Relaxed surfaces of Ca3Ru2O7 (Cmc21)

Miller indices refer to the conventional cell with roughly a = 19.5 Å, b = 5.4 Å, c = 5.6 Å. A slab's termination, or an adsorbate's site, needn't be the most stable one. Unless it was free, the lattice is the bulk crystal's, which may come from another functional.

A (100) slab (6 Ca, 14 O and 4 Ru atoms, net moment 8 μB), relaxed in RPBE:
24
Lattice="5.4799 0 0 0 5.6522 0 0 0 22.8556" pbc="T T F"
O 4.522 0.167 7.524
O 0.958 2.993 7.524
Ca 1.256 0.696 7.776
Ca 4.223 3.522 7.776
O 3.028 2.015 9.068
O 2.452 4.841 9.068
Ru 4.089 0.339 9.457
Ru 1.391 3.165 9.457
O 0.31 1.443 9.831
O 5.17 4.269 9.831
O 3.61 0.483 11.428
Ca 4.191 2.818 11.428
O 1.87 3.309 11.428
Ca 1.289 5.644 11.428
O 0.31 1.443 13.024
O 5.17 4.269 13.024
Ru 4.089 0.339 13.398
Ru 1.391 3.165 13.398
O 3.028 2.015 13.788
O 2.452 4.841 13.788
Ca 1.256 0.696 15.08
Ca 4.223 3.522 15.08
O 4.522 0.167 15.332
O 0.958 2.993 15.332

A (100) slab with H added as an adsorbate (6 Ca, 1 H, 14 O and 4 Ru atoms, net moment 7 μB), relaxed in RPBE with the first 14 atoms held:
25
Lattice="5.4799 0 0 0 5.6522 0 0 0 22.8556" pbc="T T F"
O 4.522 0.167 6.274
O 0.958 2.993 6.274
Ca 1.256 0.696 6.526
Ca 4.223 3.522 6.526
O 3.028 2.015 7.818
O 2.452 4.841 7.818
Ru 4.089 0.339 8.207
Ru 1.391 3.165 8.207
O 0.31 1.443 8.581
O 5.17 4.269 8.581
O 3.61 0.483 10.178
Ca 4.191 2.818 10.178
O 1.87 3.309 10.178
Ca 1.289 5.644 10.178
O 0.317 1.442 11.777
O 5.19 4.272 11.757
Ru 1.415 3.166 12.104
Ru 4.105 0.335 12.154
O 3.008 1.989 12.595
O 2.487 4.785 12.656
Ca 4.238 3.534 13.735
Ca 1.284 0.693 13.753
O 4.585 0.142 14.104
O 0.948 2.948 14.347
H 1.466 3.588 14.858
